Relaxed structures from a DFT study of these cases:
- an O vacancy with added 2 F near the interface of amorphous Al2O3 on amorphous In3GaZn2O8
- an O vacancy near the interface of amorphous Al2O3 on amorphous In3GaZn2O8

They can include metastable forms and reference structures, such as a clean host or a free molecule. Learned potentials proposed many of the starting structures, and made any amorphous part.

A periodic cell (Al52F2Ga10In30O157Zn20), relaxed in HSE06:
271
Lattice="11 0 0 0 11 0 0 0 26.1985" pbc="T T T"
O 7.674 9.572 0.082
O 0.309 10.057 0.212
In 8.305 3.495 0.296
Zn 3.569 0.326 0.74
In 2.546 3.727 0.651
Zn 6.944 0.198 0.842
O 9.218 5.16 0.991
O 5.956 3.095 1.137
Ga 5.688 4.984 1.054
In 3.424 7.503 1.148
In 9.407 9.128 1.069
O 1.294 7.723 1.151
F 5.674 8.5 1.321
O 3.857 5.219 1.399
In 0.062 6.03 1.386
Zn 0.038 2.382 1.618
O 9.163 2.251 1.682
O 3.197 9.7 1.767
O 3.26 2.025 1.897
Zn 1.282 9.754 1.973
O 1.031 3.947 2.27
O 9.44 7.497 2.372
O 5.857 0.098 2.454
O 0.833 0.785 2.611
O 6.487 5.773 2.557
O 8.826 10.508 2.588
Zn 8.428 5.741 2.664
In 5.287 2.059 2.815
O 3.921 7.254 3.142
Zn 4.083 5.194 3.423
Ga 2.321 1.55 3.479
Zn 8.837 2.734 3.501
In 4.312 9.491 3.514
Ga 10.278 0.084 3.554
O 0.561 6.505 3.581
O 0.204 9.439 3.637
O 7.132 1.974 3.935
O 9.398 4.524 3.985
O 4.744 3.545 4.134
Ga 10.182 7.727 4.086
O 3.611 0.431 4.238
In 7.259 10.714 4.181
In 0.625 4.439 4.289
Zn 2.3 7.123 4.294
O 6.109 8.966 4.309
O 9.996 1.524 4.605
In 6.405 6.93 4.566
O 2.639 5.281 4.832
O 1.758 2.587 4.89
O 8.513 7.167 4.967
O 2.934 8.744 5.171
Zn 1.159 9.479 5.384
In 6.298 2.916 5.6
O 6.836 5.031 5.622
O 8.855 10.204 5.575
O 10.821 8.087 5.868
Zn 4.345 0.534 6.034
O 6.378 0.54 6.01
In 8.942 5.001 6.03
In 3.079 3.914 6.242
O 5.105 6.919 6.224
O 0.089 4.87 6.255
In 9.131 1.091 6.484
Zn 1.148 1.603 6.535
O 4.503 2.428 6.587
O 8.092 2.996 6.743
In 8.881 8.426 6.817
O 1.148 10.667 6.856
Zn 0.358 6.582 7.054
In 3.881 8.286 7.075
Zn 5.837 5.486 7.285
O 10.582 2.072 7.486
O 9.328 6.425 7.612
O 4.321 10.304 7.567
O 2.112 2.829 7.761
O 1.776 7.78 7.83
O 7.166 8.748 7.928
In 6.441 10.77 8.004
O 4.151 4.72 8.066
Ga 0.925 9.484 8.218
O 8.361 0.576 8.397
In 3.998 2.533 8.693
In 7.769 2.797 8.847
O 10.174 9.147 8.768
O 5.953 1.731 8.925
O 6.805 4.846 8.885
In 0.352 3.013 9.124
Zn 8.627 5.604 9.232
O 4.371 8.03 9.169
O 9.419 3.853 9.708
Zn 2.251 7.523 9.787
In 6.545 8.135 9.825
O 1.828 9.642 9.824
In 3.967 10.08 9.846
O 3.299 1.032 9.946
In 4.781 5.229 10.027
O 6.081 10.16 10.147
In 9.263 0.11 10.193
O 10.9 1.294 10.314
Ga 10.127 8.076 10.329
O 1.792 3.797 10.386
O 8.481 7.211 10.384
O 0.497 6.925 10.597
Zn 1.559 0.452 10.661
O 4.58 3.277 10.698
Zn 5.937 1.67 10.926
O 7.962 1.696 10.886
O 3.182 6.348 11.028
O 5.978 6.526 11.105
O 9.827 9.532 11.51
Ga 2.956 2.868 11.584
In 1.385 5.369 11.837
In 9.186 2.988 11.905
O 3.72 9.537 12.009
Zn 7.833 6.445 12.144
O 2.106 1.385 12.296
In 4.465 7.483 12.291
O 10.839 3.995 12.412
O 7.927 4.576 12.603
O 5.35 1.225 12.686
O 6.209 8.536 12.73
O 2.902 4.197 12.845
Zn 5.518 10.334 12.802
O 10.042 1.429 13.312
Ga 9.917 8.991 13.303
O 8.686 7.613 13.491
Ga 0.862 1.469 13.613
O 0.623 8.413 13.736
In 2.473 9.452 13.672
O 0.843 5.715 13.957
O 3.41 7.526 14.014
Al 10.958 4.238 14.136
Ga 5.905 2.052 14.205
O 5.672 3.893 14.248
Al 7.514 4.231 14.284
O 7.716 2.428 14.429
Zn 3.838 4.49 14.409
In 7.118 8.514 14.602
O 1.383 10.984 14.571
O 0.965 2.926 14.734
O 6.373 10.473 14.664
O 9.438 9.956 14.827
Al 0.744 7.106 14.94
O 9.446 4.507 15.006
In 9.151 1.103 15.213
O 7.281 5.7 15.366
O 3.066 9.38 15.732
O 10.2 7.262 15.848
O 5.26 1.581 15.926
O 4.057 5.778 15.944
Al 8.979 5.964 15.946
Al 3.636 7.63 15.872
O 5.626 7.674 15.956
O 1.918 6.873 16.198
Al 6.165 0.074 16.284
O 3.024 3.551 16.31
Al 9.77 8.97 16.302
Al 1.835 10.539 16.289
Al 5.777 5.854 16.417
Al 1.242 2.672 16.499
O 8.079 8.485 16.612
O 10.405 2.094 16.666
O 7.842 0.419 16.779
Al 2.395 5.223 16.758
O 2.053 1.169 16.887
O 0.297 9.71 16.941
Al 4.551 2.868 16.971
O 0.676 4.333 17.076
O 5.749 4.178 17.237
Al 9.791 3.585 17.413
O 5.509 9.854 17.358
O 8.907 5.164 17.521
Al 6.535 8.288 17.486
O 8.06 2.889 17.81
O 3.863 7.768 17.894
O 6.64 6.402 17.977
Al 7.289 4.459 18.113
O 2.574 10.274 18.187
Al 7.91 1.239 18.342
Al 4.092 9.445 18.321
O 4.199 2.026 18.458
O 2.561 5.351 18.512
Al 2.533 1.149 18.729
Al 0.856 9.607 18.683
O 1.425 2.588 18.835
Al 1.112 4.388 19.101
Al 2.804 6.993 19.078
O 6.466 0.642 19.161
O 10.194 3.499 19.198
O 1.377 8.004 19.235
O 6.824 8.562 19.229
O 10.17 9.081 19.273
O 9.323 0.879 19.352
Al 10.876 1.857 19.537
O 0.033 5.757 19.478
O 0.776 0.214 19.553
Al 7.212 6.858 19.685
O 7.54 4.696 19.871
Al 10.673 7.441 19.929
Al 5.055 1.54 19.971
Al 9.429 5.043 19.981
O 8.917 6.815 20.045
O 4.523 9.56 20.041
Al 9.449 10.341 20.239
Al 6.313 9.989 20.276
O 3.319 0.934 20.433
O 3.512 6.758 20.69
O 1.813 4.304 20.921
O 6.009 6.345 20.889
O 5.89 2.866 20.963
O 7.936 10.194 21.041
O 0.387 1.901 21.286
Al 6.219 4.619 21.303
Al 0.906 0.192 21.444
O 5.578 0.408 21.402
Al 3.761 10.458 21.44
O 2.03 9.842 21.532
O 0.13 7.446 21.648
O 9.819 4.639 21.664
Al 2.903 5.458 21.701
O 10.365 10.396 21.727
Al 4.931 7.479 21.771
O 6.123 8.808 21.96
Al 1.319 3.092 22.094
Al 6.478 1.721 22.264
O 4.309 4.54 22.292
Al 1.685 8.171 22.395
Al 0.068 5.789 22.554
O 3.543 8.373 22.643
Al 7.537 9.558 22.626
O 8.129 2.281 22.726
O 1.855 6.316 22.833
O 7.169 4.842 22.871
O 2.684 2.37 23.026
Al 8.809 4.097 23.017
O 0.627 4.069 23.345
O 3.961 10.909 23.271
O 0.948 0.389 23.427
Al 10.417 9.961 23.415
Al 4.085 3.311 23.515
O 5.146 6.706 23.507
O 8.935 8.863 23.46
O 7.045 0.051 23.584
O 5.53 2.296 23.685
Al 2.593 0.79 23.843
O 9.746 5.927 23.769
O 0.729 8.804 23.881
Al 8.396 1.309 24.212
Al 6.491 5.82 24.223
Al 4.118 7.971 24.24
Al 5.386 10.822 24.32
Al 9.155 7.383 24.472
O 9.786 0.275 24.555
O 9.353 3.416 24.619
O 5.347 9.13 24.846
Al 0.076 3.818 24.968
O 7.465 7.133 24.992
Al 0.483 0.577 25.328
O 3.98 3.357 25.303
O 2.805 7.991 25.39
O 2.305 0.546 25.521
O 6.479 4.584 25.532
O 7.426 1.779 25.627
Al 5.656 2.521 25.568
Al 0.973 8.395 25.63
O 5.164 0.73 25.838
O 10.23 7.754 25.809
O 0.446 2.294 25.857
O 1.004 4.922 25.985
F 5.224 6.811 26.025
Al 6.472 8.325 25.967

A periodic cell (Al52F2Ga10In30O157Zn20), relaxed in HSE06:
271
Lattice="11 0 0 0 11 0 0 0 26.1985" pbc="T T T"
O 7.541 9.41 0.12
O 0.277 10.071 0.185
In 8.362 3.404 0.357
In 2.627 3.816 0.678
F 6.786 6.716 0.718
Zn 6.789 0.034 0.802
Zn 3.544 0.333 0.757
F 5.189 8.439 0.846
Ga 5.85 5.053 1.131
O 9.216 5.082 1.093
In 3.316 7.49 1.126
O 1.214 7.705 1.123
In 9.294 9.02 1.072
O 5.997 3.12 1.202
O 3.992 5.328 1.331
In 0.05 5.984 1.421
Zn 0.112 2.425 1.617
O 9.249 2.194 1.749
O 3.118 9.751 1.814
O 3.276 2.055 1.914
Zn 1.222 9.756 1.955
O 1.082 4.011 2.264
O 9.435 7.434 2.415
O 5.808 0.056 2.474
O 0.84 0.8 2.597
O 8.805 10.438 2.591
In 5.307 2.049 2.834
Zn 8.404 5.701 2.754
O 6.436 5.548 2.912
O 3.871 7.282 3.12
Zn 4.232 5.228 3.443
Ga 10.272 0.089 3.482
Ga 2.339 1.528 3.481
In 4.276 9.462 3.523
Zn 8.862 2.7 3.55
O 0.574 6.504 3.617
O 0.191 9.438 3.648
O 7.145 1.931 3.952
O 9.439 4.478 4.046
Ga 10.195 7.722 4.118
O 4.711 3.491 4.196
O 6.111 8.909 4.247
In 7.255 10.663 4.197
O 3.58 0.396 4.278
In 0.664 4.448 4.312
Zn 2.318 7.106 4.321
O 9.998 1.45 4.629
In 6.456 6.907 4.673
O 2.7 5.27 4.822
O 1.755 2.578 4.88
O 8.552 7.132 5.026
O 2.945 8.722 5.221
Zn 1.17 9.483 5.377
In 6.322 2.885 5.62
O 8.809 10.144 5.637
O 6.874 4.99 5.741
O 10.848 8.081 5.901
O 6.361 0.485 6.017
Zn 4.341 0.502 6.055
In 8.983 4.947 6.086
In 3.132 3.861 6.192
O 0.133 4.848 6.292
O 5.138 6.908 6.298
In 9.153 1.022 6.509
Zn 1.158 1.589 6.525
O 4.536 2.389 6.621
O 8.116 2.926 6.766
In 8.904 8.389 6.87
O 1.153 10.651 6.868
Zn 0.39 6.564 7.071
In 3.881 8.261 7.115
Zn 5.847 5.448 7.35
O 10.596 2.034 7.496
O 4.321 10.283 7.607
O 2.131 2.818 7.741
O 9.363 6.391 7.659
O 1.793 7.756 7.867
O 7.176 8.719 7.976
In 6.449 10.742 8.016
O 4.163 4.693 8.105
Ga 0.934 9.459 8.22
O 8.367 0.541 8.429
In 4.004 2.527 8.701
O 10.187 9.113 8.783
O 5.955 1.7 8.942
In 7.775 2.763 8.863
O 6.823 4.801 8.951
In 0.37 2.995 9.109
O 4.368 8.021 9.223
Zn 8.634 5.579 9.266
O 9.436 3.824 9.726
Zn 2.266 7.506 9.818
O 1.827 9.637 9.834
In 6.545 8.129 9.868
In 3.964 10.088 9.852
O 3.283 1.045 9.973
In 4.795 5.2 10.063
In 9.258 0.096 10.227
O 6.076 10.156 10.184
O 10.884 1.299 10.344
Ga 10.137 8.05 10.342
O 1.785 3.766 10.399
O 8.49 7.19 10.416
O 0.514 6.916 10.644
Zn 1.536 0.432 10.66
O 4.591 3.252 10.725
Zn 5.941 1.652 10.936
O 7.959 1.684 10.911
O 3.188 6.315 11.059
O 5.986 6.507 11.142
O 9.827 9.511 11.524
Ga 2.957 2.813 11.571
In 9.206 2.986 11.885
In 1.392 5.334 11.857
O 3.715 9.531 12.012
Zn 7.839 6.417 12.163
O 2.096 1.344 12.305
In 4.464 7.482 12.29
O 10.825 4.011 12.455
O 7.949 4.558 12.643
O 5.341 1.217 12.7
O 6.207 8.541 12.735
O 2.882 4.136 12.849
Zn 5.511 10.33 12.794
O 10.022 1.416 13.309
Ga 9.907 8.97 13.309
O 8.679 7.591 13.518
Ga 0.842 1.456 13.601
O 0.609 8.392 13.748
In 2.453 9.445 13.652
O 0.872 5.682 14.022
O 3.394 7.525 14.007
Ga 5.903 2.034 14.215
Al 10.95 4.227 14.181
O 5.672 3.878 14.264
Al 7.507 4.212 14.312
Zn 3.84 4.471 14.38
O 7.707 2.417 14.473
In 7.114 8.521 14.602
O 1.351 10.962 14.555
O 0.935 2.888 14.748
O 6.355 10.469 14.686
O 9.412 9.943 14.827
Al 0.735 7.1 14.96
O 9.45 4.484 15.094
In 9.15 1.09 15.214
O 7.275 5.69 15.387
O 3.063 9.384 15.718
Al 3.63 7.634 15.849
O 5.252 1.578 15.939
O 4.043 5.774 15.909
O 10.194 7.263 15.873
Al 8.963 5.977 15.979
O 5.615 7.682 15.953
O 1.914 6.889 16.221
Al 6.154 0.074 16.302
O 3.009 3.536 16.281
Al 9.756 8.972 16.307
Al 1.825 10.534 16.254
Al 5.756 5.861 16.409
Al 1.22 2.654 16.51
O 8.069 8.479 16.624
O 10.383 2.076 16.692
Al 2.371 5.201 16.694
O 7.834 0.419 16.794
O 2.05 1.151 16.87
O 0.286 9.732 16.918
Al 4.539 2.881 16.952
O 0.646 4.334 17.033
O 5.726 4.194 17.242
Al 9.777 3.608 17.376
O 5.498 9.86 17.399
Al 6.527 8.285 17.491
O 8.891 5.192 17.57
O 8.039 2.918 17.827
O 3.846 7.762 17.866
O 6.61 6.422 17.977
Al 7.257 4.484 18.125
O 2.586 10.272 18.198
Al 7.918 1.261 18.338
Al 4.076 9.418 18.327
O 4.189 2.049 18.444
O 2.54 5.318 18.444
Al 0.824 9.637 18.649
Al 2.526 1.147 18.694
O 1.423 2.598 18.784
Al 2.688 6.978 18.941
Al 1.103 4.391 19.079
O 1.312 8.023 19.147
O 6.463 0.667 19.163
O 10.2 3.518 19.175
O 6.799 8.571 19.244
O 10.139 9.117 19.247
O 9.331 0.908 19.35
O 0.8 0.227 19.533
Al 10.885 1.875 19.523
O 0.043 5.774 19.467
Al 7.197 6.845 19.697
O 7.473 4.781 19.886
Al 9.424 5.067 19.939
Al 10.653 7.467 19.9
Al 5.053 1.605 19.952
O 8.912 6.838 20.018
O 4.498 9.415 20.125
Al 9.463 10.377 20.242
Al 6.363 10.037 20.281
O 3.318 0.938 20.392
O 3.403 6.809 20.541
O 1.877 4.33 20.902
O 5.908 6.445 20.886
O 5.824 2.924 20.983
O 7.957 10.256 21.055
O 0.456 1.918 21.249
Al 6.135 4.705 21.342
Al 4.789 7.827 21.261
Al 0.974 0.198 21.43
O 5.545 0.44 21.364
Al 3.795 10.566 21.454
O 9.798 4.66 21.622
O 0.136 7.458 21.61
O 2.114 9.823 21.564
Al 2.923 5.549 21.678
O 10.43 10.419 21.685
O 6.125 8.867 21.901
Al 1.368 3.116 22.074
Al 6.472 1.754 22.279
O 4.355 4.724 22.391
Al 1.678 8.155 22.404
Al 0.073 5.773 22.5
O 3.633 8.13 22.638
Al 7.516 9.597 22.644
O 8.118 2.359 22.686
O 1.826 6.314 22.816
O 7.116 4.897 22.87
O 2.745 2.432 23.011
Al 8.793 4.165 23.005
O 0.62 4.058 23.31
O 3.955 10.934 23.266
O 0.995 0.423 23.391
O 8.97 8.943 23.395
Al 10.433 10.026 23.381
O 7.038 0.145 23.522
Al 4.113 3.4 23.555
O 5.53 2.345 23.69
O 9.781 5.908 23.73
O 0.702 8.821 23.844
Al 2.614 0.859 23.861
Al 8.447 1.434 24.196
Al 6.503 5.745 24.334
Al 9.198 7.42 24.335
Al 4.107 8.008 24.302
Al 5.406 10.871 24.307
O 9.804 0.338 24.499
O 9.342 3.405 24.594
O 7.502 7.166 24.615
O 5.433 9.163 24.652
O 5.065 6.636 24.796
Al 0.082 3.823 24.945
Al 0.476 0.597 25.337
O 4.005 3.377 25.331
O 2.739 8.147 25.383
O 2.298 0.604 25.527
O 7.444 1.759 25.629
Al 5.714 2.583 25.602
O 6.577 4.454 25.554
Al 0.912 8.438 25.617
O 5.162 0.751 25.842
O 0.402 2.306 25.846
O 10.173 7.775 25.756
Al 6.43 8.107 25.777
O 1.018 4.918 25.974
